Relaxed structures from a DFT study of these cases:
- solid Ir(C8H8)(C5H5) (C8H8 has SMILES C1=CC=CC=CC=C1); molecular crystal, 4 formula units per primitive cell, hypothetical packing copied from the Co analogue
- gaseous Ir(C8H8)(C5H5) (C8H8 has SMILES C1=CC=CC=CC=C1); 4 formula units per primitive cell, hypothetical packing copied from the Co analogue

They can include metastable forms, forms that only their symmetry keeps from distorting, and reference structures, such as a clean host or a free molecule. Many lattices were held, and may come from another functional.

The crystal (Ir(C8H8)(C5H5)), relaxed in rev-vdW-DF2 with the lattice free:
{"group": "P2_1/c", "cell": {"a": 12.409, "b": 7.647, "c": 10.792, "beta": 101.54}, "sites": [["C", "4e", 0.0407, 0.2149, 0.124], ["C", "4e", 0.0526, 0.2479, 0.7573], ["C", "4e", 0.117, 0.081, 0.1109], ["C", "4e", 0.1324, 0.1329, 0.3271], ["C", "4e", 0.1751, 0.0321, 0.2358], ["C", "4e", 0.2103, 0.5855, 0.1688], ["C", "4e", 0.2525, 0.5562, 0.3039], ["C", "4e", 0.2881, 0.6337, 0.0857], ["C", "4e", 0.3472, 0.1691, 0.6122], ["C", "4e", 0.3551, 0.5089, 0.058], ["C", "4e", 0.3727, 0.5724, 0.3569], ["C", "4e", 0.3885, 0.2001, 0.7473], ["C", "4e", 0.4389, 0.0541, 0.8301], ["H", "4e", 0.0048, 0.1515, 0.7974], ["H", "4e", 0.0146, 0.7176, 0.9522], ["H", "4e", 0.1264, 0.6387, 0.1429], ["H", "4e", 0.1315, 0.0278, 0.0221], ["H", "4e", 0.1567, 0.1224, 0.4295], ["H", "4e", 0.1967, 0.592, 0.3673], ["H", "4e", 0.2382, 0.5685, 0.7573], ["H", "4e", 0.2923, 0.7304, 0.5544], ["H", "4e", 0.3511, 0.2207, 0.0477], ["H", "4e", 0.4051, 0.6885, 0.4115], ["H", "4e", 0.417, 0.5346, 0.0006], ["H", "4e", 0.4211, 0.1688, 0.2741], ["H", "4e", 0.4716, 0.5503, 0.6368], ["Ir", "4e", 0.2146, 0.1851, 0.7098]]}

A free molecule (13 C, 13 H and 1 Ir atoms), relaxed in rev-vdW-DF2:
27
pbc="F F F"
H -2.506 0.279 2.625
H 0.597 -2.077 2.93
H -0.988 2.281 2.658
H 2.115 -0.075 2.962
H -2.358 -1.032 0.356
H -0.417 -2.51 0.556
H 0.349 2.541 0.415
H 2.294 1.069 0.615
H -0.579 -2.264 -2.366
H 2.022 -1.471 -2.226
H -2.125 -0.057 -2.66
H 2.038 1.251 -2.302
H -0.514 2.106 -2.623
C -1.718 0.432 1.879
C 0.628 -1.349 2.112
C -0.911 1.497 1.897
C 1.435 -0.284 2.129
C -1.469 -0.612 0.845
C -0.307 -1.495 0.962
C 0.177 1.561 0.881
C 1.34 0.679 0.997
C -0.22 -1.237 -2.377
C 1.154 -0.823 -2.3
C -1.042 -0.066 -2.562
C 1.157 0.613 -2.343
C -0.197 1.069 -2.542
Ir 0.044 -0.025 -0.517

A free molecule (13 C, 13 H and 1 Ir atoms), relaxed in rev-vdW-DF2:
27
pbc="F F F"
H -2.462 0.574 2.616
H 0.311 -2.168 2.905
H -0.699 2.363 2.683
H 2.073 -0.378 2.972
H -2.471 -0.717 0.335
H -0.734 -2.435 0.516
H 0.677 2.477 0.455
H 2.412 0.762 0.636
H -1.458 -1.725 -2.382
H 1.233 -2.139 -2.288
H -1.895 0.953 -2.613
H 2.433 0.286 -2.348
H 0.516 2.181 -2.547
C -1.654 0.632 1.877
C 0.442 -1.44 2.096
C -0.716 1.583 1.913
C 1.378 -0.488 2.131
C -1.536 -0.421 0.83
C -0.496 -1.449 0.938
C 0.378 1.52 0.904
C 1.415 0.495 1.012
C -0.693 -0.951 -2.375
C 0.733 -1.176 -2.346
C -0.928 0.467 -2.519
C 1.362 0.1 -2.389
C 0.341 1.109 -2.495
Ir 0.037 -0.017 -0.518
